Relaxed structures from a DFT study of Mg on Hf's site next to N on O's site in HfO2 (Pca21)

They can include metastable forms and reference structures, such as a clean host or a free molecule. Learned potentials proposed many of the starting structures, and made any amorphous part.

A periodic cell (Hf47MgNO95, charge +3), relaxed in HSE06:
144
Lattice="-5.245 -10.0681 5.0615 -5.245 5.0341 -10.1229 5.245 -5.0341 -10.1229" pbc="T T T"
Hf -0.16 -1.164 -17.716
O -1.433 -4.816 -16.438
O -1.416 0.163 -16.447
O -0.711 -2.19 -15.901
Hf -2.544 -6.174 -15.308
Hf -2.464 -1.216 -15.186
Hf 0.144 -3.875 -15.146
O -3.909 -5.279 -13.918
O -1.28 -5.141 -13.867
O -3.827 -0.221 -13.906
O -1.224 0.139 -13.911
O -4.543 -2.894 -13.353
O -1.881 -2.26 -13.407
O -2.66 -7.518 -13.275
O 0.679 -2.918 -13.329
Mg -2.61 -9.6 -12.679
Hf 2.475 -3.847 -12.669
Hf -5.514 -5.997 -12.57
Hf -2.805 -3.86 -12.629
Hf -0.156 -1.201 -12.623
Hf -2.804 1.16 -12.635
Hf -0.027 -6.166 -12.535
N -3.574 -7.362 -12.447
O -4.028 -10.269 -11.354
O -3.34 -7.896 -11.35
O 1.266 -5.186 -11.35
O 3.845 -4.872 -11.419
O -1.335 -4.768 -11.361
O -4.034 -0.188 -11.375
O -1.403 0.176 -11.403
O -1.33 -9.955 -11.323
O -3.978 -5.207 -11.314
O -5.893 -7.24 -10.9
O -0.832 -7.205 -10.89
O -3.305 -2.846 -10.84
O 1.954 -2.842 -10.85
O -5.944 -2.151 -10.82
O -0.679 -2.125 -10.805
O -3.334 2.162 -10.844
Hf -2.44 -11.271 -10.104
Hf -5.174 -8.994 -10.086
Hf 0.132 -8.91 -10.142
Hf 2.795 -6.227 -10.1
Hf 0.233 -3.778 -10.095
Hf -2.455 -1.143 -10.098
Hf -5.076 1.177 -10.111
Hf -2.341 -6.009 -9.991
Hf -5.048 -3.788 -10.049
O -3.854 -10.256 -8.853
O -6.422 -4.868 -8.853
O 4.044 -4.801 -8.867
O -1.228 0.227 -8.858
O -1.234 -9.868 -8.832
O 1.428 -5.201 -8.842
O -3.79 -5.144 -8.797
O -1.168 -4.809 -8.838
O -3.849 -0.176 -8.832
O -6.478 0.202 -8.847
O -4.443 -7.834 -8.495
O -1.881 -7.193 -8.351
O -1.92 -12.23 -8.299
O 0.712 -7.879 -8.339
O -7.111 -7.259 -8.348
O 3.33 -7.186 -8.316
O -4.541 -2.819 -8.275
O 0.787 -2.813 -8.31
O -7.174 -2.163 -8.298
O -1.897 -2.161 -8.308
O -4.544 2.19 -8.314
Hf -0.169 -11.257 -7.599
Hf -2.781 -8.892 -7.596
Hf 2.439 -8.874 -7.625
Hf -5.388 -6.223 -7.586
Hf -0.132 -6.212 -7.561
Hf -8.024 -3.869 -7.604
Hf 2.48 -3.848 -7.587
Hf -5.436 -1.146 -7.565
Hf -0.171 -1.144 -7.588
Hf -2.807 1.193 -7.563
Hf -2.788 -3.795 -7.505
O -9.27 -5.279 -6.4
O 1.219 -10.253 -6.348
O -4.008 -10.247 -6.345
O -1.39 -9.885 -6.316
O -4.042 -5.218 -6.305
O 1.235 -5.22 -6.322
O -6.667 -4.861 -6.342
O -1.404 -4.849 -6.324
O -4.061 -0.188 -6.296
O -1.412 0.176 -6.334
O -0.678 -12.256 -5.775
O -3.348 -7.869 -5.835
O 1.889 -7.908 -5.795
O -5.974 -7.238 -5.82
O -0.712 -7.203 -5.782
O -8.636 -2.89 -5.766
O 1.946 -2.863 -5.787
O -0.71 -2.185 -5.788
O -3.362 -2.844 -5.746
O -6.047 -2.186 -5.744
O -3.362 2.137 -5.725
Hf 0.118 -14.067 -5.232
Hf -2.416 -11.23 -5.059
Hf -5.074 -8.91 -5.08
Hf 0.15 -8.876 -5.065
Hf -7.701 -6.217 -5.072
Hf -2.462 -6.194 -5.053
Hf -5.11 -3.875 -5.056
Hf 0.177 -3.869 -5.065
Hf -2.453 -1.162 -5.062
O -9.183 -5.13 -3.863
O -3.837 -10.268 -3.807
O -1.281 -9.801 -3.79
O -3.814 -5.193 -3.785
O -6.391 -4.952 -3.842
O -1.2 -4.838 -3.798
O -3.823 -0.19 -3.768
O -1.209 0.176 -3.803
O -1.699 -12.274 -3.273
O -4.546 -7.898 -3.289
O 0.722 -2.879 -3.271
O -1.949 -2.178 -3.26
O -1.926 -7.18 -3.24
O -7.23 -7.136 -3.182
O -4.681 -2.857 -3.231
Hf -0.183 -1.229 -2.574
Hf -2.837 -8.855 -2.536
Hf -5.37 -6.227 -2.501
Hf -0.174 -6.201 -2.525
Hf -2.8 -3.866 -2.526
O -4.015 -10.255 -1.276
O -4.005 -5.215 -1.259
O -1.415 -4.827 -1.267
O -1.395 -9.845 -1.244
O -3.408 -2.803 -0.765
O -3.338 -7.88 -0.731
O -5.962 -7.264 -0.715
O -0.721 -2.175 -0.731
Hf -2.437 -11.268 0.028
Hf -5.064 -8.915 0.005
Hf -2.455 -6.199 0.002
O -3.807 -10.274 1.244
O -3.863 -5.216 1.252
O -4.547 -7.924 1.826

A periodic cell (Hf47MgNO95, charge +2, net moment 1 μB), relaxed in HSE06:
144
Lattice="-5.245 -10.0681 5.0615 -5.245 5.0341 -10.1229 5.245 -5.0341 -10.1229" pbc="T T T"
Hf -0.143 -1.156 -17.717
O -1.402 0.175 -16.455
O -1.435 -4.835 -16.433
O -0.708 -2.189 -15.904
Hf -2.543 -6.193 -15.254
Hf -2.452 -1.202 -15.189
Hf 0.141 -3.878 -15.149
O -3.906 -5.256 -13.913
O -1.263 -5.064 -13.881
O -3.823 -0.209 -13.915
O -1.208 0.161 -13.927
O -4.546 -2.874 -13.366
O -1.892 -2.23 -13.4
O 0.681 -2.904 -13.34
O -2.54 -7.409 -13.192
Mg -2.621 -9.43 -12.677
Hf 2.462 -3.848 -12.668
Hf -5.491 -6.028 -12.567
Hf -2.815 -3.849 -12.63
Hf -0.159 -1.188 -12.638
Hf -2.796 1.166 -12.641
Hf -0.077 -6.177 -12.546
N -3.641 -7.401 -12.449
O -4.015 -10.266 -11.371
O 1.24 -5.198 -11.367
O 3.839 -4.873 -11.417
O -1.382 -4.799 -11.368
O -4.033 -0.181 -11.38
O -1.402 0.178 -11.404
O -1.334 -9.935 -11.336
O -4.023 -5.145 -11.32
O -3.351 -7.76 -11.183
O -5.926 -7.226 -10.877
O -0.739 -7.18 -10.826
O 1.946 -2.856 -10.844
O -3.316 -2.824 -10.841
O -5.95 -2.149 -10.828
O -0.687 -2.142 -10.821
O -3.33 2.164 -10.843
Hf -2.442 -11.258 -10.122
Hf -5.125 -8.962 -10.121
Hf 0.142 -8.912 -10.133
Hf 2.793 -6.234 -10.103
Hf -5.061 -3.79 -10.055
Hf 0.206 -3.803 -10.097
Hf -2.451 -1.144 -10.102
Hf -5.072 1.178 -10.111
Hf -2.392 -6.081 -10.046
O -3.84 -10.252 -8.861
O 1.426 -5.209 -8.852
O -6.437 -4.86 -8.853
O 4.046 -4.809 -8.868
O -1.218 0.213 -8.858
O -1.226 -9.876 -8.833
O -3.801 -5.166 -8.813
O -1.184 -4.825 -8.847
O -3.847 -0.182 -8.834
O -6.471 0.196 -8.845
O -4.466 -7.851 -8.454
O -1.9 -7.206 -8.351
O -1.92 -12.236 -8.302
O 0.712 -7.891 -8.318
O -7.132 -7.238 -8.335
O 3.334 -7.19 -8.315
O -4.541 -2.83 -8.268
O 0.774 -2.825 -8.315
O -7.17 -2.171 -8.298
O -1.899 -2.17 -8.311
O -4.539 2.189 -8.316
Hf -0.17 -11.259 -7.592
Hf -2.782 -8.898 -7.591
Hf 2.446 -8.879 -7.609
Hf -5.397 -6.224 -7.589
Hf -0.149 -6.214 -7.583
Hf -8.029 -3.872 -7.602
Hf 2.476 -3.855 -7.592
Hf -5.439 -1.155 -7.558
Hf -0.171 -1.155 -7.587
Hf -2.805 1.187 -7.565
Hf -2.787 -3.82 -7.531
O -9.274 -5.276 -6.399
O -4.014 -10.253 -6.341
O 1.22 -10.265 -6.332
O -1.394 -9.895 -6.315
O -4.038 -5.227 -6.311
O 1.233 -5.227 -6.333
O -6.667 -4.858 -6.337
O -1.403 -4.85 -6.325
O -4.061 -0.193 -6.298
O -1.416 0.171 -6.333
O -0.68 -12.263 -5.768
O -3.339 -7.881 -5.818
O 1.9 -7.909 -5.783
O -5.966 -7.235 -5.816
O -0.715 -7.206 -5.791
O -8.635 -2.895 -5.753
O -3.357 -2.855 -5.751
O 1.934 -2.864 -5.795
O -0.71 -2.185 -5.783
O -6.039 -2.187 -5.722
O -3.354 2.141 -5.737
Hf 0.125 -14.07 -5.219
Hf -2.42 -11.243 -5.053
Hf -5.072 -8.906 -5.074
Hf 0.153 -8.878 -5.065
Hf -7.701 -6.212 -5.054
Hf -2.459 -6.199 -5.054
Hf -5.106 -3.881 -5.054
Hf 0.178 -3.874 -5.071
Hf -2.461 -1.169 -5.062
O -9.167 -5.138 -3.861
O -3.832 -10.272 -3.802
O -1.268 -9.814 -3.788
O -3.816 -5.196 -3.788
O -6.399 -4.946 -3.836
O -1.201 -4.84 -3.799
O -3.832 -0.195 -3.771
O -1.215 0.174 -3.805
O -1.721 -12.281 -3.271
O -4.541 -7.898 -3.28
O 0.717 -2.878 -3.273
O -1.951 -2.181 -3.256
O -7.206 -7.173 -3.207
O -1.925 -7.182 -3.241
O -4.674 -2.863 -3.22
Hf -0.185 -1.226 -2.575
Hf -2.828 -8.862 -2.535
Hf -5.388 -6.221 -2.505
Hf -0.171 -6.197 -2.526
Hf -2.801 -3.869 -2.523
O -4.024 -10.255 -1.274
O -4.004 -5.227 -1.258
O -1.411 -4.828 -1.267
O -1.408 -9.855 -1.249
O -3.335 -7.887 -0.721
O -5.962 -7.257 -0.72
O -3.369 -2.835 -0.744
O -0.711 -2.171 -0.73
Hf -2.446 -11.265 0.021
Hf -5.07 -8.912 0.005
Hf -2.456 -6.199 0.003
O -3.82 -10.27 1.246
O -3.853 -5.223 1.264
O -4.548 -7.924 1.827

A periodic cell (Hf47MgNO95, charge +3), relaxed in DD-r2SCAN (21.2% exact exchange):
144
Lattice="-5.2256 -10.0338 5.043 -5.2256 5.0169 -10.086 5.2256 -5.0169 -10.086" pbc="T T T"
Hf -0.16 -1.161 -17.652
O -1.421 -4.799 -16.379
O -1.407 0.164 -16.39
O -0.703 -2.179 -15.832
Hf -2.534 -6.157 -15.251
Hf 0.141 -3.869 -15.091
Hf -2.457 -1.212 -15.132
O -3.901 -5.274 -13.87
O -3.822 -0.228 -13.858
O -1.227 0.142 -13.863
O -1.282 -5.114 -13.817
O -4.535 -2.898 -13.293
O 0.667 -2.919 -13.27
O -1.883 -2.245 -13.348
O -2.62 -7.481 -13.205
Mg -2.603 -9.566 -12.633
Hf -2.793 -3.853 -12.586
Hf 2.463 -3.84 -12.624
Hf -0.157 -1.198 -12.58
Hf -2.793 1.152 -12.591
Hf -0.033 -6.15 -12.493
Hf -5.493 -5.983 -12.53
N -3.55 -7.345 -12.395
O 3.833 -4.856 -11.381
O -1.393 0.176 -11.363
O -4.007 -10.238 -11.315
O -1.324 -9.916 -11.287
O -3.322 -7.867 -11.292
O -3.96 -5.201 -11.278
O 1.262 -5.18 -11.313
O -1.331 -4.756 -11.321
O -4.013 -0.197 -11.336
O -5.868 -7.213 -10.856
O -0.821 -7.179 -10.837
O -3.289 -2.849 -10.791
O 1.949 -2.845 -10.799
O -5.917 -2.14 -10.769
O -0.675 -2.117 -10.756
O -3.316 2.145 -10.794
Hf -2.434 -11.233 -10.069
Hf -5.154 -8.965 -10.052
Hf 0.132 -8.885 -10.105
Hf 2.782 -6.208 -10.065
Hf 0.226 -3.774 -10.059
Hf -2.449 -1.142 -10.063
Hf -5.06 1.167 -10.076
Hf -2.342 -5.998 -9.958
Hf -5.033 -3.782 -10.017
O -3.848 -10.23 -8.822
O -1.238 -9.833 -8.803
O 1.411 -5.194 -8.812
O -3.788 -5.137 -8.768
O -6.41 -4.848 -8.824
O -1.178 -4.79 -8.808
O 4.02 -4.784 -8.837
O -3.844 -0.185 -8.802
O -6.462 0.204 -8.817
O -1.233 0.228 -8.827
O -4.431 -7.814 -8.456
O -1.923 -12.185 -8.257
O 0.701 -7.863 -8.297
O -7.091 -7.23 -8.31
O -1.883 -7.167 -8.31
O 3.31 -7.157 -8.274
O 0.773 -2.815 -8.269
O -7.157 -2.151 -8.255
O -1.899 -2.149 -8.266
O -4.534 2.175 -8.276
O -4.533 -2.822 -8.236
Hf -0.17 -11.22 -7.573
Hf -2.772 -8.867 -7.567
Hf 2.429 -8.849 -7.596
Hf -5.37 -6.201 -7.56
Hf -7.996 -3.861 -7.578
Hf 2.467 -3.842 -7.561
Hf -0.171 -1.143 -7.561
Hf -0.134 -6.192 -7.536
Hf -2.78 -3.789 -7.482
Hf -5.415 -1.144 -7.54
Hf -2.798 1.183 -7.537
O -9.231 -5.268 -6.373
O -3.989 -10.222 -6.321
O 1.218 -10.226 -6.328
O -1.381 -9.851 -6.295
O -4.021 -5.21 -6.284
O 1.234 -5.212 -6.301
O -6.638 -4.843 -6.321
O -1.394 -4.831 -6.302
O -4.04 -0.196 -6.276
O -1.401 0.179 -6.312
O -3.332 -7.854 -5.802
O 1.888 -7.893 -5.761
O -5.949 -7.21 -5.789
O -0.705 -7.176 -5.751
O 1.942 -2.864 -5.756
O -0.701 -2.173 -5.755
O -0.672 -12.21 -5.743
O -8.598 -2.89 -5.732
O -3.343 -2.846 -5.716
O -6.017 -2.175 -5.712
O -3.344 2.121 -5.695
Hf 0.116 -14.019 -5.211
Hf -5.059 -8.884 -5.061
Hf -7.675 -6.196 -5.053
Hf -2.413 -11.194 -5.044
Hf 0.147 -8.852 -5.048
Hf -2.455 -6.175 -5.035
Hf -5.092 -3.867 -5.039
Hf 0.174 -3.861 -5.046
Hf -2.446 -1.16 -5.045
O -3.83 -10.242 -3.793
O -1.283 -9.77 -3.779
O -3.808 -5.185 -3.773
O -9.154 -5.111 -3.844
O -6.376 -4.932 -3.829
O -1.205 -4.821 -3.785
O -3.818 -0.199 -3.757
O -1.214 0.178 -3.791
O -1.704 -12.233 -3.254
O -4.538 -7.882 -3.264
O -1.926 -7.154 -3.217
O -7.211 -7.108 -3.159
O -4.666 -2.859 -3.209
O 0.711 -2.88 -3.248
O -1.948 -2.167 -3.238
Hf -0.183 -1.225 -2.565
Hf -2.827 -8.831 -2.526
Hf -5.353 -6.205 -2.494
Hf -0.174 -6.183 -2.516
Hf -2.79 -3.858 -2.519
O -3.993 -10.231 -1.271
O -3.985 -5.207 -1.256
O -1.403 -4.81 -1.264
O -1.383 -9.809 -1.243
O -3.388 -2.806 -0.751
O -3.32 -7.866 -0.714
O -5.934 -7.233 -0.699
O -0.713 -2.164 -0.718
Hf -2.432 -11.23 0.024
Hf -5.048 -8.89 0.005
Hf -2.449 -6.179 0.002
O -3.804 -10.249 1.24
O -3.856 -5.208 1.247
O -4.54 -7.91 1.832

A periodic cell (Hf47MgNO95, charge +2, net moment 1 μB), relaxed in DD-r2SCAN (21.2% exact exchange):
144
Lattice="-5.2256 -10.0338 5.043 -5.2256 5.0169 -10.086 5.2256 -5.0169 -10.086" pbc="T T T"
Hf -0.143 -1.151 -17.653
O -1.423 -4.814 -16.374
O -1.391 0.179 -16.397
O -0.699 -2.174 -15.835
Hf -2.531 -6.173 -15.197
Hf 0.139 -3.868 -15.094
Hf -2.444 -1.196 -15.134
O -3.898 -5.248 -13.863
O -3.817 -0.214 -13.866
O -1.211 0.167 -13.877
O -1.267 -5.033 -13.83
O -4.537 -2.874 -13.305
O 0.67 -2.902 -13.281
O -1.893 -2.212 -13.339
O -2.499 -7.371 -13.13
Mg -2.611 -9.395 -12.631
Hf -2.803 -3.839 -12.586
Hf 2.45 -3.84 -12.624
Hf -0.16 -1.182 -12.593
Hf -2.785 1.16 -12.596
Hf -0.087 -6.16 -12.503
Hf -5.47 -6.008 -12.525
N -3.613 -7.384 -12.402
O 3.828 -4.853 -11.378
O -1.39 0.182 -11.363
O -3.994 -10.233 -11.331
O -1.327 -9.895 -11.298
O 1.235 -5.19 -11.329
O -4.003 -5.137 -11.282
O -1.375 -4.782 -11.327
O -4.011 -0.187 -11.34
O -3.333 -7.739 -11.132
O -5.898 -7.195 -10.832
O -0.731 -7.15 -10.771
O 1.942 -2.856 -10.794
O -3.299 -2.824 -10.79
O -5.922 -2.136 -10.777
O -0.681 -2.13 -10.771
O -3.312 2.15 -10.793
Hf -2.434 -11.217 -10.086
Hf -5.105 -8.932 -10.086
Hf 0.141 -8.884 -10.096
Hf 2.78 -6.212 -10.067
Hf 0.202 -3.795 -10.062
Hf -2.444 -1.14 -10.067
Hf -5.055 1.171 -10.076
Hf -2.389 -6.061 -10.009
Hf -5.044 -3.781 -10.021
O -3.834 -10.223 -8.829
O -1.229 -9.838 -8.803
O -3.798 -5.154 -8.782
O 1.41 -5.198 -8.822
O -6.423 -4.839 -8.823
O -1.191 -4.801 -8.813
O 4.024 -4.788 -8.838
O -3.841 -0.187 -8.804
O -6.455 0.2 -8.814
O -1.222 0.216 -8.826
O -4.454 -7.829 -8.415
O -1.921 -12.188 -8.26
O 0.702 -7.873 -8.274
O -7.111 -7.207 -8.296
O -1.9 -7.175 -8.308
O 3.314 -7.158 -8.272
O 0.762 -2.824 -8.275
O -7.152 -2.156 -8.254
O -1.9 -2.154 -8.268
O -4.528 2.175 -8.277
O -4.532 -2.829 -8.227
Hf -0.17 -11.219 -7.566
Hf -2.772 -8.87 -7.562
Hf 2.437 -8.851 -7.58
Hf -5.378 -6.2 -7.562
Hf -0.15 -6.191 -7.556
Hf -7.999 -3.862 -7.575
Hf 2.464 -3.846 -7.566
Hf -0.171 -1.151 -7.559
Hf -2.777 -3.81 -7.504
Hf -5.418 -1.149 -7.533
Hf -2.795 1.18 -7.538
O -9.234 -5.262 -6.372
O -3.994 -10.225 -6.318
O 1.22 -10.234 -6.311
O -1.384 -9.857 -6.293
O -4.018 -5.215 -6.288
O 1.234 -5.216 -6.311
O -6.637 -4.837 -6.315
O -1.393 -4.829 -6.302
O -4.039 -0.198 -6.277
O -1.403 0.177 -6.31
O -3.323 -7.863 -5.784
O -5.94 -7.204 -5.784
O -0.707 -7.176 -5.758
O 1.932 -2.862 -5.764
O -0.702 -2.171 -5.75
O -0.672 -12.214 -5.735
O 1.899 -7.891 -5.749
O -8.596 -2.891 -5.721
O -3.338 -2.854 -5.719
O -6.007 -2.172 -5.689
O -3.336 2.127 -5.706
Hf 0.123 -14.019 -5.198
Hf -5.056 -8.877 -5.054
Hf 0.175 -3.863 -5.051
Hf -2.415 -11.204 -5.037
Hf 0.151 -8.851 -5.047
Hf -7.675 -6.189 -5.035
Hf -2.452 -6.177 -5.035
Hf -5.088 -3.87 -5.035
Hf -2.454 -1.164 -5.043
O -3.825 -10.243 -3.788
O -1.27 -9.779 -3.776
O -3.809 -5.186 -3.774
O -9.137 -5.119 -3.842
O -6.383 -4.925 -3.823
O -1.204 -4.82 -3.786
O -3.829 -0.203 -3.76
O -1.22 0.179 -3.792
O -4.532 -7.879 -3.256
O -1.722 -12.236 -3.25
O -1.924 -7.153 -3.217
O -7.186 -7.142 -3.184
O -4.66 -2.863 -3.195
O 0.707 -2.877 -3.249
O -1.95 -2.167 -3.233
Hf -0.184 -1.22 -2.565
Hf -2.818 -8.834 -2.524
Hf -5.369 -6.196 -2.497
Hf -0.17 -6.175 -2.516
Hf -2.791 -3.859 -2.515
O -4.002 -10.227 -1.269
O -3.983 -5.216 -1.255
O -1.399 -4.807 -1.263
O -1.395 -9.815 -1.247
O -3.316 -7.87 -0.704
O -5.933 -7.223 -0.703
O -3.35 -2.835 -0.728
O -0.703 -2.157 -0.716
Hf -2.44 -11.224 0.019
Hf -5.054 -8.885 0.005
Hf -2.448 -6.177 0.004
O -3.815 -10.243 1.242
O -3.847 -5.212 1.259
O -4.539 -7.906 1.834

A periodic cell (Hf47MgNO95, charge +3), relaxed in r2SCAN:
144
Lattice="-5.2462 -10.0603 5.0588 -5.2462 5.0301 -10.1176 5.2462 -5.0301 -10.1176" pbc="T T T"
Hf -0.16 -1.162 -17.71
O -1.431 -4.809 -16.428
O -1.416 0.167 -16.44
O -0.702 -2.183 -15.881
Hf -2.546 -6.174 -15.297
Hf -2.465 -1.214 -15.182
Hf 0.142 -3.878 -15.141
O -3.913 -5.28 -13.913
O -1.284 -5.121 -13.861
O -3.832 -0.23 -13.9
O -1.227 0.145 -13.904
O -1.892 -2.25 -13.388
O -2.616 -7.484 -13.258
O -4.554 -2.9 -13.335
O 0.668 -2.926 -13.311
Mg -2.612 -9.566 -12.672
Hf 2.472 -3.852 -12.666
Hf -5.514 -6.001 -12.571
Hf -2.807 -3.862 -12.63
Hf -0.158 -1.2 -12.622
Hf -2.805 1.155 -12.633
Hf -0.039 -6.166 -12.537
N -3.572 -7.352 -12.44
O 3.843 -4.867 -11.414
O -1.34 -4.766 -11.356
O -4.034 -0.199 -11.369
O -1.403 0.178 -11.397
O -4.024 -10.267 -11.349
O -1.33 -9.942 -11.319
O -3.334 -7.899 -11.328
O -3.976 -5.216 -11.309
O 1.262 -5.198 -11.348
O -5.89 -7.232 -10.885
O -0.823 -7.201 -10.87
O -3.301 -2.856 -10.825
O 1.959 -2.853 -10.832
O -5.939 -2.146 -10.803
O -0.676 -2.123 -10.79
O -3.328 2.15 -10.828
Hf -2.441 -11.264 -10.102
Hf -5.172 -8.987 -10.086
Hf 0.134 -8.914 -10.137
Hf 2.794 -6.227 -10.099
Hf 0.228 -3.784 -10.095
Hf -2.459 -1.145 -10.097
Hf -5.079 1.17 -10.11
Hf -2.349 -6.012 -9.991
Hf -5.053 -3.791 -10.049
O 4.039 -4.793 -8.862
O -1.233 0.229 -8.854
O -3.857 -10.259 -8.848
O -1.237 -9.859 -8.827
O -3.8 -5.153 -8.793
O 1.421 -5.212 -8.839
O -6.431 -4.859 -8.849
O -1.179 -4.803 -8.835
O -3.855 -0.187 -8.828
O -6.483 0.205 -8.843
O -4.455 -7.836 -8.477
O -1.931 -12.219 -8.281
O 0.701 -7.885 -8.32
O -7.124 -7.248 -8.334
O -1.893 -7.188 -8.336
O 3.323 -7.176 -8.299
O -4.554 -2.829 -8.261
O 0.772 -2.826 -8.294
O -7.186 -2.158 -8.281
O -1.909 -2.157 -8.293
O -4.553 2.183 -8.303
Hf -0.17 -11.252 -7.596
Hf -2.784 -8.891 -7.593
Hf 2.439 -8.873 -7.622
Hf -5.394 -6.218 -7.585
Hf -0.136 -6.21 -7.562
Hf -8.029 -3.872 -7.604
Hf 2.475 -3.854 -7.587
Hf -5.44 -1.146 -7.565
Hf -0.173 -1.146 -7.588
Hf -2.809 1.186 -7.564
Hf -2.793 -3.799 -7.506
O -9.271 -5.286 -6.393
O -4.009 -10.251 -6.34
O 1.219 -10.255 -6.346
O -1.39 -9.875 -6.314
O -4.044 -5.226 -6.301
O 1.234 -5.228 -6.319
O -6.67 -4.854 -6.337
O -1.405 -4.842 -6.321
O -4.06 -0.198 -6.294
O -1.41 0.18 -6.331
O -0.672 -12.242 -5.756
O -3.342 -7.875 -5.818
O 1.898 -7.912 -5.779
O -5.97 -7.229 -5.807
O -0.706 -7.194 -5.768
O -8.63 -2.898 -5.75
O 1.95 -2.872 -5.773
O -0.703 -2.179 -5.772
O -3.356 -2.853 -5.733
O -6.04 -2.181 -5.729
O -3.356 2.127 -5.714
Hf 0.118 -14.059 -5.228
Hf -2.421 -11.223 -5.061
Hf -5.078 -8.908 -5.079
Hf 0.149 -8.875 -5.066
Hf -7.706 -6.213 -5.069
Hf -2.465 -6.191 -5.053
Hf -5.114 -3.876 -5.056
Hf 0.174 -3.871 -5.065
Hf -2.456 -1.163 -5.064
O -9.187 -5.124 -3.855
O -3.842 -10.273 -3.803
O -1.285 -9.792 -3.79
O -3.82 -5.2 -3.783
O -6.398 -4.943 -3.838
O -1.206 -4.831 -3.796
O -3.83 -0.203 -3.768
O -1.215 0.179 -3.802
O -1.717 -12.263 -3.259
O -4.556 -7.904 -3.274
O 0.711 -2.888 -3.257
O -1.936 -7.172 -3.226
O -7.236 -7.133 -3.174
O -4.687 -2.866 -3.217
O -1.958 -2.174 -3.247
Hf -0.185 -1.229 -2.576
Hf -2.838 -8.855 -2.537
Hf -5.374 -6.223 -2.504
Hf -0.175 -6.198 -2.527
Hf -2.802 -3.869 -2.528
O -4.012 -10.261 -1.275
O -4.004 -5.226 -1.258
O -1.413 -4.82 -1.267
O -1.389 -9.835 -1.247
O -3.329 -7.889 -0.715
O -5.955 -7.254 -0.702
O -3.399 -2.818 -0.748
O -0.714 -2.17 -0.72
Hf -2.44 -11.261 0.021
Hf -5.067 -8.916 0.002
Hf -2.457 -6.197 -0.001
O -3.815 -10.279 1.245
O -3.867 -5.225 1.253
O -4.559 -7.931 1.838
